Relaxed structures from a DFT study of interstitial H near the interface of GeO2 on Ge(001)

They can include metastable forms and reference structures, such as a clean host or a free molecule. Learned potentials proposed many of the starting structures, and made any amorphous part.

A periodic cell (Ge124H7O63, charge -1), relaxed in r2SCAN:
194
Lattice="11.3532 0 0 0 11.3532 0 0.4811 -0.3806 28.5721" pbc="T T T"
H 4.325 9.258 0.036
O 5.002 4.802 0.095
O 5.779 0.562 0.578
O 3.152 2.809 0.804
O 8.569 8.212 0.769
H 11.132 5.411 1.003
Ge 7.207 1.355 1.305
Ge 2.021 7.417 1.279
Ge 9.751 9.454 1.304
Ge 1.954 1.635 1.419
Ge 4.272 4.006 1.502
Ge 10.172 4.343 1.52
Ge 3.849 9.148 1.467
Ge 7.446 7.093 1.645
Ge 0.182 8.376 2.647
Ge 8.592 11.169 2.639
Ge 0.168 2.73 2.74
Ge 2.935 5.612 2.736
Ge 3.034 11.159 2.678
Ge 5.906 2.77 2.823
Ge 5.723 8.335 2.834
Ge 8.731 5.578 3.014
Ge 4.467 1.231 4.135
Ge 10.059 1.245 4.075
Ge 1.511 9.864 4.132
Ge 1.54 4.175 4.178
Ge 7.172 9.836 4.153
Ge 7.249 4.154 4.306
Ge 4.389 6.89 4.26
Ge 10.205 7.026 4.256
Ge 3.007 2.701 5.518
Ge 8.697 2.671 5.587
Ge 2.951 8.404 5.56
Ge 8.662 8.437 5.556
Ge 0.101 11.239 5.576
Ge 5.826 11.226 5.632
Ge 5.803 5.531 5.702
Ge 0.189 5.559 5.669
Ge 1.555 1.315 6.961
Ge 7.254 1.284 7.017
Ge 4.384 4.079 7.046
Ge 10.093 4.117 7.022
Ge 1.6 6.982 7.046
Ge 7.263 7.009 7.008
Ge 4.386 9.796 7.01
Ge 10.053 9.828 7.024
Ge 2.965 -0.111 8.387
Ge 0.167 2.716 8.439
Ge 5.833 2.683 8.437
Ge 8.662 5.559 8.405
Ge 5.827 8.395 8.443
Ge 11.49 8.385 8.414
Ge 8.639 11.235 8.45
Ge 2.996 5.539 8.459
Ge 4.375 1.291 9.836
Ge 10.062 1.306 9.838
Ge 7.251 4.137 9.817
Ge 10.077 6.965 9.841
Ge 1.567 9.807 9.804
Ge 1.576 4.128 9.89
Ge 4.437 6.943 9.869
Ge 7.224 9.828 9.884
Ge 3.012 8.411 11.229
Ge 11.464 11.193 11.187
Ge 5.765 -0.104 11.275
Ge 2.994 2.692 11.311
Ge 8.68 2.772 11.256
Ge 5.831 5.478 11.276
Ge 11.498 5.561 11.276
Ge 8.656 8.377 11.261
Ge 1.529 1.19 12.607
Ge 7.175 1.397 12.617
Ge 7.245 6.917 12.646
Ge 1.597 6.996 12.642
Ge 10.108 4.152 12.738
Ge 4.396 9.797 12.718
Ge 10.112 9.786 12.665
Ge 4.418 4.108 12.781
Ge 8.612 -0.059 13.88
Ge 11.577 2.65 14.043
Ge 2.999 5.619 14.104
Ge 8.717 5.65 14.127
Ge 5.839 8.332 14.054
Ge 0.248 8.398 14.121
Ge 2.871 11.125 14.125
Ge 5.899 2.765 14.245
H 3.618 0.988 14.708
Ge 7.286 9.852 15.302
Ge 10.041 1.254 15.35
Ge 1.669 4.075 15.457
Ge 10.203 6.984 15.55
Ge 7.303 4.285 15.568
Ge 4.294 7.126 15.592
Ge 1.565 9.763 15.745
Ge 5.186 10.633 16.191
Ge 5.211 1.698 16.399
Ge 9.15 8.956 16.573
Ge 10.887 10.777 16.697
Ge 8.958 2.919 16.762
Ge 11.393 5.248 16.842
Ge 5.647 5.594 16.897
Ge 3.392 3.194 17.026
H 6.275 2.294 17.339
O 10.174 4.059 17.328
Ge 2.984 8.442 17.372
O 4.345 4.602 17.613
H 0.643 5.666 18.165
O 6.454 6.495 18.214
O 8.424 8.813 18.199
O 10.867 0.166 18.332
O 8.495 2.144 18.306
O 2.44 2.678 18.444
Ge 4.838 9.743 18.415
O 2.082 7.414 18.626
O 4.114 -0.199 19.234
O 10.696 7.499 19.389
O 6.788 3.898 19.574
Ge 9.224 8.417 19.692
O 5.546 8.766 19.739
Ge 8.293 2.992 19.807
Ge 6.406 7.247 19.793
Ge 0.977 8.005 19.842
O 1.137 9.749 19.756
Ge 11.103 10.812 19.898
Ge 2.625 3.007 20.141
O 9.688 3.972 20.179
O 3.919 4.142 20.396
O 8.004 7.491 20.509
O 9.732 9.886 20.51
O 1.199 3.828 20.7
Ge 5.585 4.414 20.756
Ge 4.019 0.245 20.903
O 11.474 0.781 20.948
O 5.708 6.139 20.979
O 2.865 1.537 21.051
O 8.083 1.882 21.144
O 5.618 0.715 21.426
Ge 10.953 3.9 21.377
O 1.248 7.577 21.522
O 3.531 10.229 21.867
Ge 6.641 1.923 22.136
O 5.994 3.55 22.229
O 10.824 5.432 22.168
Ge 11.216 1.091 22.644
O 10.641 2.737 22.64
O 5.707 8.415 22.593
Ge 0.41 6.733 22.81
O 10.063 -0.051 23.234
Ge 4.434 9.504 23.163
O 3.408 2.829 23.584
O 1.276 0.971 23.674
O 7.705 6.413 23.731
O 10.447 7.581 23.653
O 7.058 1.507 23.765
Ge 6.117 7.172 23.782
O 1.689 6.257 23.919
H 3.893 3.573 23.962
O 4.665 6.144 23.963
O 3.228 8.634 24.085
O 5.032 10.821 24.154
Ge 3.182 6.951 24.547
Ge 6.575 0.085 24.647
Ge 2.102 2.226 24.567
Ge 9.24 6.728 24.625
O 7.928 10.326 24.635
Ge 9.528 -0.298 24.886
O 1.002 3.544 24.874
O 10.042 5.25 25.127
O 6.023 8.227 25.194
O 10.481 9.771 25.563
H 9.51 0.964 25.723
O 2.811 1.498 25.991
Ge 11.249 4.305 25.974
O 8.735 7.625 26.057
O 6.423 0.663 26.294
O 3.093 6.735 26.285
Ge 7.088 8.003 26.545
O 1.707 10.163 26.472
O 10.391 2.997 26.783
O 11.798 7.714 26.915
Ge 11.527 9.434 26.889
Ge 2.652 0.142 27.061
O 0.88 5.092 27.2
O 6.383 6.591 27.286
Ge 1.74 6.625 27.424
O 6.904 9.445 27.52
O 4.19 10.766 27.466
O 8.112 4.332 27.632
Ge 5.931 10.926 27.555
Ge 9.354 3.211 28.197
Ge 6.946 5.388 28.433
O 10.811 9.911 28.417
O 1.761 0.658 28.475
O 8.602 1.637 28.502

A periodic cell (Ge124H7O63, net moment 1 μB), relaxed in r2SCAN:
194
Lattice="11.3532 0 0 0 11.3532 0 0.4811 -0.3806 28.5721" pbc="T T T"
O 5.018 4.829 0.107
H 4.368 9.281 0.056
O 5.792 0.574 0.581
O 3.168 2.831 0.818
O 8.585 8.233 0.786
H 11.154 5.431 1.016
Ge 7.217 1.371 1.307
Ge 2.04 7.441 1.279
Ge 9.769 9.477 1.31
Ge 1.976 1.655 1.437
Ge 4.288 4.031 1.51
Ge 10.191 4.362 1.527
Ge 3.874 9.172 1.48
Ge 7.461 7.115 1.657
Ge 8.61 11.194 2.644
Ge 2.952 5.639 2.742
Ge 0.204 8.4 2.651
Ge 3.063 11.183 2.696
Ge 0.19 2.754 2.754
Ge 5.925 2.791 2.826
Ge 5.744 8.36 2.854
Ge 8.753 5.599 3.023
Ge 10.077 1.266 4.082
Ge 1.535 9.884 4.141
Ge 4.497 1.26 4.152
Ge 1.562 4.204 4.191
Ge 7.198 9.863 4.168
Ge 7.27 4.171 4.31
Ge 4.405 6.913 4.271
Ge 10.229 7.05 4.263
Ge 3.032 2.732 5.529
Ge 8.718 2.693 5.596
Ge 2.968 8.425 5.575
Ge 8.692 8.463 5.567
Ge 0.123 11.261 5.578
Ge 0.212 5.588 5.685
Ge 5.824 5.55 5.702
Ge 5.861 11.258 5.653
Ge 1.574 1.34 6.957
Ge 7.294 1.31 7.05
Ge 10.112 4.141 7.029
Ge 7.284 7.026 7.002
Ge 4.408 9.823 7.011
Ge 10.089 9.851 7.039
Ge 4.406 4.115 7.061
Ge 1.617 7.01 7.076
Ge 2.976 -0.088 8.38
Ge 0.191 2.737 8.438
Ge 5.86 2.723 8.449
Ge 8.681 5.585 8.409
Ge 5.848 8.412 8.428
Ge 8.696 -0.094 8.48
Ge 3.019 5.572 8.488
Ge 0.162 8.415 8.456
Ge 4.384 1.317 9.813
Ge 7.277 4.175 9.835
Ge 1.608 9.846 9.843
Ge 10.133 1.327 9.88
Ge 1.586 4.146 9.896
Ge 4.463 6.999 9.89
Ge 10.084 6.983 9.864
Ge 7.262 9.82 9.861
Ge 5.803 -0.091 11.197
Ge 0.192 -0.127 11.272
Ge 3.018 2.715 11.305
Ge 8.721 2.801 11.251
Ge 5.854 5.538 11.287
Ge 11.512 5.582 11.287
Ge 8.664 8.39 11.298
Ge 3.061 8.474 11.283
Ge 7.207 1.394 12.551
Ge 1.612 7.032 12.646
Ge 1.6 1.266 12.716
Ge 4.423 4.151 12.737
Ge 10.116 4.174 12.749
Ge 7.246 6.944 12.718
Ge 10.131 9.806 12.682
Ge 4.528 9.982 12.918
H 5.505 10.963 13.826
Ge 8.61 -0.054 13.878
Ge 5.841 2.706 14.139
Ge 11.555 2.684 14.091
Ge 2.958 5.592 14.089
Ge 11.578 8.381 14.134
Ge 8.68 5.594 14.168
Ge 5.804 8.294 14.181
Ge 2.914 -0.087 14.325
Ge 7.323 9.824 15.317
Ge 10.048 1.229 15.367
Ge 1.626 4.107 15.502
Ge 7.249 4.154 15.564
Ge 4.26 6.991 15.639
Ge 10.179 6.957 15.577
Ge 4.498 1.27 15.669
Ge 1.529 9.764 15.758
Ge 9.167 8.933 16.596
Ge 10.869 10.76 16.747
Ge 8.939 2.869 16.778
Ge 3.337 3.041 16.945
Ge 11.351 5.251 16.897
Ge 5.638 5.443 16.904
Ge 6.02 11.11 16.882
O 10.097 4.075 17.316
Ge 2.949 8.391 17.296
O 4.483 4.26 17.572
H 6.908 0.603 17.793
H 0.576 5.617 18.244
O 6.395 6.435 18.181
O 8.401 8.812 18.206
O 8.455 2.146 18.329
O 10.788 0.161 18.368
O 2.499 2.479 18.404
Ge 4.71 9.713 18.389
O 2.096 7.423 18.595
O 3.965 11.081 19.239
O 10.681 7.484 19.357
O 6.741 3.897 19.56
O 5.514 8.737 19.648
Ge 9.2 8.385 19.697
O 1.104 9.737 19.687
Ge 8.249 3.012 19.823
Ge 6.362 7.212 19.754
Ge 0.962 7.998 19.814
Ge 11.07 10.787 19.923
Ge 2.603 2.954 20.081
O 9.636 4 20.179
O 3.846 4.151 20.321
O 1.126 3.766 20.5
O 7.96 7.449 20.475
O 9.719 9.836 20.541
Ge 5.511 4.398 20.724
Ge 3.974 0.22 20.903
O 5.636 6.127 20.937
O 11.491 0.731 20.973
O 2.854 1.54 21.07
O 8.047 1.899 21.154
O 5.601 0.697 21.331
Ge 10.951 3.894 21.322
O 1.258 7.583 21.487
O 3.509 10.21 21.879
Ge 6.581 1.906 22.111
O 10.878 5.431 22.103
O 5.899 3.522 22.191
O 10.677 2.747 22.604
O 5.697 8.407 22.581
Ge 11.224 1.093 22.66
Ge 0.429 6.731 22.788
O 10.041 -0.014 23.25
Ge 4.427 9.492 23.171
O 3.4 2.826 23.589
O 10.455 7.572 23.617
O 1.274 0.971 23.7
O 6.997 1.514 23.742
O 7.714 6.423 23.713
Ge 6.123 7.176 23.781
O 1.707 6.251 23.889
H 3.921 3.539 23.979
O 4.679 6.14 23.964
O 3.228 8.625 24.1
O 5.024 10.825 24.137
Ge 3.191 6.937 24.547
Ge 6.56 0.092 24.647
Ge 2.103 2.231 24.588
Ge 9.25 6.735 24.61
O 7.921 10.343 24.638
Ge 9.52 -0.284 24.904
O 1.003 3.552 24.881
O 10.056 5.258 25.104
O 6.032 8.238 25.186
O 10.486 9.781 25.557
H 9.498 0.968 25.755
O 2.815 1.518 26.016
Ge 11.25 4.317 25.977
O 8.746 7.638 26.038
O 6.409 0.68 26.29
O 3.096 6.714 26.282
Ge 7.102 8.022 26.537
O 1.709 10.187 26.475
O 10.391 3.012 26.787
O 0.458 7.73 26.908
Ge 11.533 9.448 26.886
Ge 2.66 0.155 27.078
O 0.87 5.108 27.209
O 6.4 6.616 27.291
Ge 1.744 6.634 27.423
O 6.92 9.466 27.509
O 4.197 10.77 27.476
O 8.132 4.362 27.648
Ge 5.938 10.94 27.557
Ge 9.366 3.231 28.207
Ge 6.96 5.415 28.441
O 10.816 9.925 28.415
O 1.779 0.661 28.503
O 8.609 1.658 28.508

A periodic cell (Ge124H7O63, charge +1), relaxed in r2SCAN:
194
Lattice="11.3532 0 0 0 11.3532 0 0.4811 -0.3806 28.5721" pbc="T T T"
H 4.359 9.272 0.044
O 5.012 4.828 0.095
O 5.787 0.574 0.581
O 3.161 2.833 0.808
O 8.579 8.233 0.775
H 11.148 5.433 1.008
Ge 7.212 1.373 1.298
Ge 2.032 7.438 1.269
Ge 9.763 9.478 1.292
Ge 1.967 1.655 1.417
Ge 4.282 4.031 1.496
Ge 10.182 4.362 1.511
Ge 3.865 9.168 1.468
Ge 7.454 7.113 1.639
Ge 0.197 8.402 2.637
Ge 8.606 11.193 2.631
Ge 0.182 2.755 2.736
Ge 2.947 5.639 2.728
Ge 3.055 11.184 2.676
Ge 5.919 2.794 2.814
Ge 5.739 8.357 2.838
Ge 8.746 5.6 3.006
Ge 4.489 1.26 4.133
Ge 10.073 1.268 4.067
Ge 1.526 9.888 4.124
Ge 1.554 4.202 4.171
Ge 10.219 7.052 4.245
Ge 7.19 9.863 4.151
Ge 7.262 4.176 4.297
Ge 4.401 6.912 4.258
Ge 3.025 2.732 5.509
Ge 8.68 8.462 5.549
Ge 8.712 2.696 5.577
Ge 2.966 8.433 5.553
Ge 0.115 11.261 5.567
Ge 5.851 11.259 5.633
Ge 0.205 5.589 5.661
Ge 5.818 5.552 5.694
Ge 1.573 1.34 6.941
Ge 7.281 1.318 7.026
Ge 4.398 4.109 7.045
Ge 10.103 4.147 7.006
Ge 1.608 7.018 7.042
Ge 7.276 7.033 6.994
Ge 4.407 9.824 6.997
Ge 10.07 9.853 7.022
Ge 2.982 -0.085 8.367
Ge 0.186 2.741 8.409
Ge 5.856 2.722 8.439
Ge 3.021 5.592 8.448
Ge 8.675 5.588 8.393
Ge 0.146 8.414 8.424
Ge 5.846 8.424 8.427
Ge 8.661 -0.099 8.458
Ge 4.409 1.293 9.815
Ge 10.101 1.339 9.831
Ge 1.572 4.179 9.846
Ge 7.266 4.185 9.821
Ge 10.076 6.989 9.844
Ge 1.606 9.831 9.799
Ge 4.457 6.996 9.87
Ge 7.242 9.837 9.884
Ge 3.074 2.79 11.226
Ge 8.702 2.799 11.231
Ge 11.492 11.186 11.196
Ge 5.79 -0.097 11.277
Ge 5.861 5.558 11.284
Ge 11.495 5.582 11.268
Ge 3.016 8.436 11.253
Ge 8.669 8.399 11.287
Ge 1.403 1.498 12.438
Ge 7.22 1.399 12.574
Ge 1.598 7.006 12.634
Ge 4.446 4.167 12.746
Ge 10.071 4.203 12.726
Ge 7.245 6.977 12.719
Ge 4.434 9.799 12.749
Ge 10.13 9.807 12.692
H 2.226 0.592 13.619
Ge 8.634 -0.035 13.891
Ge 5.878 2.724 14.148
Ge 11.516 2.749 14.091
Ge 2.984 5.61 14.083
Ge 0.249 8.38 14.127
Ge 8.674 5.622 14.167
Ge 5.811 8.352 14.162
Ge 3.231 11.008 14.546
Ge 7.35 9.845 15.324
Ge 10.081 1.23 15.372
Ge 1.664 4.11 15.481
Ge 7.286 4.164 15.579
Ge 4.301 6.999 15.631
Ge 10.208 6.95 15.565
Ge 4.637 1.286 15.753
Ge 1.555 9.679 15.828
Ge 9.199 8.923 16.587
Ge 8.977 2.874 16.79
Ge 10.904 10.761 16.753
Ge 3.349 3.032 16.946
Ge 11.391 5.25 16.892
Ge 5.666 5.448 16.904
Ge 6.114 11.089 16.968
O 10.144 4.074 17.317
Ge 2.991 8.332 17.351
O 4.491 4.266 17.537
H 7.01 0.547 17.9
H 0.636 5.631 18.224
O 6.376 6.463 18.18
O 8.438 8.806 18.193
O 8.472 2.158 18.33
O 10.794 0.154 18.367
O 2.51 2.472 18.394
Ge 4.736 9.702 18.424
O 2.147 7.385 18.656
O 3.975 11.079 19.237
O 10.713 7.469 19.343
O 6.757 3.912 19.554
Ge 9.229 8.365 19.69
O 5.55 8.745 19.68
O 1.117 9.724 19.651
Ge 8.261 3.023 19.83
Ge 6.377 7.205 19.774
Ge 0.983 7.989 19.84
Ge 11.088 10.775 19.923
Ge 2.613 2.951 20.078
O 9.652 4.009 20.17
O 3.866 4.142 20.288
O 1.134 3.767 20.469
O 7.99 7.424 20.46
O 9.741 9.816 20.535
Ge 5.522 4.392 20.725
Ge 3.984 0.219 20.907
O 5.642 6.121 20.944
O 11.507 0.72 20.969
O 2.858 1.535 21.061
O 8.057 1.903 21.15
O 5.613 0.706 21.305
Ge 10.969 3.901 21.314
O 1.256 7.618 21.52
O 3.521 10.201 21.866
Ge 6.591 1.901 22.111
O 10.903 5.444 22.08
O 5.906 3.516 22.188
O 10.694 2.748 22.586
O 5.702 8.397 22.579
Ge 11.232 1.092 22.656
Ge 0.432 6.735 22.808
O 10.039 -0.007 23.24
Ge 4.433 9.484 23.168
O 3.402 2.83 23.577
O 10.451 7.569 23.623
O 1.284 0.967 23.688
O 7.006 1.506 23.739
O 7.716 6.42 23.721
Ge 6.127 7.174 23.79
O 1.711 6.247 23.902
H 3.933 3.529 23.979
O 4.684 6.138 23.975
O 3.232 8.623 24.096
O 5.03 10.829 24.115
Ge 6.565 0.084 24.645
Ge 2.11 2.226 24.58
Ge 9.249 6.731 24.62
Ge 3.197 6.937 24.555
O 7.927 10.338 24.634
Ge 9.525 -0.284 24.896
O 1.004 3.541 24.874
O 10.064 5.253 25.097
O 6.037 8.249 25.185
O 10.494 9.779 25.541
H 9.503 0.966 25.75
O 2.828 1.507 26.001
Ge 11.255 4.31 25.971
O 8.748 7.634 26.048
O 6.408 0.673 26.285
O 3.098 6.722 26.29
Ge 7.103 8.025 26.538
O 1.715 10.174 26.472
O 10.391 3.006 26.779
O 11.802 7.724 26.91
Ge 11.533 9.445 26.875
Ge 2.66 0.148 27.067
O 0.874 5.1 27.205
O 6.391 6.616 27.28
Ge 1.738 6.63 27.417
O 6.919 9.464 27.517
O 4.195 10.768 27.482
O 8.126 4.359 27.632
Ge 5.936 10.938 27.556
Ge 9.36 3.228 28.191
Ge 6.954 5.412 28.422
O 10.812 9.926 28.403
O 1.771 0.664 28.485
O 8.605 1.656 28.501

A periodic cell (Ge124H7O63, charge +1), relaxed in r2SCAN:
194
Lattice="11.3532 0 0 0 11.3532 0 0.4811 -0.3806 28.5721" pbc="T T T"
H 4.355 9.247 0.02
O 5.015 4.815 0.093
O 5.793 0.554 0.578
O 3.164 2.821 0.814
O 8.579 8.225 0.776
H 11.153 5.422 1
Ge 7.214 1.364 1.283
Ge 2.027 7.421 1.252
Ge 9.764 9.469 1.287
Ge 1.967 1.643 1.418
Ge 3.864 9.15 1.445
Ge 4.285 4.021 1.493
Ge 10.183 4.353 1.496
Ge 7.454 7.1 1.632
Ge 0.201 8.386 2.639
Ge 8.608 11.189 2.634
Ge 0.177 2.75 2.737
Ge 2.942 5.635 2.732
Ge 3.062 11.162 2.673
Ge 5.922 2.777 2.818
Ge 5.735 8.352 2.831
Ge 8.75 5.584 3.003
Ge 4.491 1.241 4.125
Ge 10.074 1.26 4.064
Ge 1.531 9.872 4.119
Ge 7.186 9.855 4.138
Ge 1.554 4.192 4.168
Ge 10.22 7.037 4.239
Ge 7.266 4.162 4.292
Ge 4.403 6.905 4.251
Ge 3.027 2.716 5.517
Ge 8.717 2.684 5.594
Ge 2.962 8.417 5.572
Ge 8.679 8.453 5.553
Ge 0.119 11.25 5.567
Ge 5.853 11.243 5.646
Ge 5.819 5.542 5.693
Ge 0.212 5.585 5.679
Ge 1.57 1.325 6.942
Ge 7.286 1.301 7.032
Ge 4.397 4.104 7.037
Ge 10.113 4.136 7.013
Ge 7.277 7.018 6.988
Ge 4.404 9.813 7.001
Ge 10.077 9.842 7.011
Ge 1.613 7.003 7.067
Ge 2.957 -0.109 8.393
Ge 0.193 2.727 8.439
Ge 5.848 2.717 8.448
Ge 8.681 5.584 8.412
Ge 5.832 8.387 8.438
Ge 8.689 -0.109 8.479
Ge 3.026 5.563 8.488
Ge 0.156 8.427 8.457
Ge 4.381 1.302 9.802
Ge 7.268 4.175 9.822
Ge 7.247 9.813 9.849
Ge 10.13 1.315 9.863
Ge 1.585 4.143 9.885
Ge 4.405 7.022 9.9
Ge 10.086 6.987 9.852
Ge 1.627 9.795 9.854
Ge 5.814 -0.077 11.214
Ge 0.198 -0.142 11.267
Ge 3.014 2.707 11.318
Ge 8.727 2.807 11.255
Ge 5.841 5.554 11.278
Ge 11.531 5.6 11.305
Ge 8.661 8.393 11.309
Ge 3.179 8.595 11.395
Ge 7.229 1.401 12.543
Ge 1.654 7.071 12.587
Ge 1.595 1.252 12.716
Ge 4.429 4.156 12.725
Ge 10.124 4.186 12.732
Ge 7.233 6.953 12.715
Ge 10.147 9.797 12.681
Ge 4.698 10.168 13.09
Ge 8.621 -0.056 13.902
H 5.658 11.101 14.013
Ge 11.556 2.697 14.099
Ge 2.952 5.605 14.089
Ge 0.252 8.366 14.136
Ge 5.855 2.714 14.152
Ge 8.685 5.601 14.173
Ge 5.819 8.301 14.215
Ge 2.906 -0.066 14.357
Ge 7.33 9.835 15.345
Ge 10.062 1.233 15.368
Ge 1.63 4.119 15.497
Ge 7.247 4.175 15.559
Ge 4.256 7.003 15.635
Ge 10.185 6.967 15.571
Ge 4.516 1.278 15.674
Ge 1.53 9.774 15.756
Ge 9.175 8.937 16.621
Ge 8.937 2.875 16.79
Ge 10.873 10.769 16.772
Ge 11.355 5.258 16.91
Ge 5.638 5.462 16.932
Ge 6.034 11.126 16.92
Ge 3.344 3.052 16.968
O 10.108 4.073 17.305
Ge 2.95 8.401 17.314
O 4.479 4.284 17.585
H 6.909 0.614 17.848
O 6.391 6.455 18.199
O 8.406 8.794 18.222
O 8.448 2.156 18.333
H 0.574 5.616 18.261
O 10.8 0.173 18.384
O 2.497 2.494 18.416
Ge 4.713 9.723 18.414
O 2.089 7.426 18.593
O 3.955 11.09 19.249
O 10.685 7.482 19.371
O 6.742 3.909 19.568
Ge 9.205 8.382 19.719
O 5.514 8.746 19.668
O 1.105 9.738 19.688
Ge 8.246 3.018 19.835
Ge 6.363 7.221 19.782
Ge 0.964 8 19.826
Ge 11.075 10.791 19.939
Ge 2.601 2.964 20.099
O 9.643 3.997 20.172
O 3.851 4.155 20.328
O 1.127 3.782 20.506
O 7.962 7.454 20.498
O 9.722 9.84 20.55
Ge 5.513 4.402 20.74
Ge 3.966 0.227 20.916
O 11.492 0.739 20.983
O 5.635 6.131 20.955
O 2.843 1.544 21.079
O 8.045 1.9 21.158
O 5.595 0.706 21.33
Ge 10.95 3.901 21.327
O 1.265 7.586 21.496
O 3.5 10.213 21.881
Ge 6.579 1.906 22.119
O 10.867 5.444 22.094
O 5.904 3.525 22.203
O 10.677 2.757 22.61
O 5.688 8.407 22.574
Ge 11.217 1.1 22.67
Ge 0.424 6.734 22.79
O 10.027 -0.003 23.249
Ge 4.418 9.488 23.171
O 3.412 2.812 23.585
O 10.45 7.576 23.616
O 1.267 0.968 23.706
O 6.996 1.507 23.747
O 7.708 6.421 23.703
Ge 6.116 7.171 23.768
O 1.696 6.247 23.894
H 3.933 3.525 23.975
O 4.673 6.134 23.956
O 3.221 8.619 24.098
O 5.015 10.821 24.138
Ge 3.187 6.93 24.54
Ge 6.553 0.084 24.645
Ge 2.11 2.226 24.582
Ge 9.242 6.731 24.599
O 7.913 10.333 24.639
Ge 9.509 -0.287 24.901
O 1.019 3.555 24.871
O 10.052 5.252 25.088
O 6.022 8.232 25.175
O 10.482 9.776 25.544
H 9.485 0.957 25.762
O 2.819 1.511 26.012
Ge 11.247 4.31 25.953
O 8.739 7.625 26.035
O 6.401 0.671 26.289
O 3.09 6.705 26.276
Ge 7.094 8.015 26.522
O 1.711 10.17 26.47
O 10.388 2.999 26.759
O 11.797 7.722 26.909
Ge 11.529 9.442 26.869
Ge 2.656 0.145 27.066
O 0.852 5.098 27.201
O 6.385 6.609 27.278
Ge 1.729 6.62 27.401
O 6.909 9.45 27.507
O 4.188 10.766 27.494
Ge 5.93 10.927 27.549
O 8.123 4.349 27.62
Ge 9.361 3.221 28.172
Ge 6.954 5.404 28.412
O 10.812 9.92 28.402
O 1.768 0.654 28.489
O 8.604 1.65 28.488
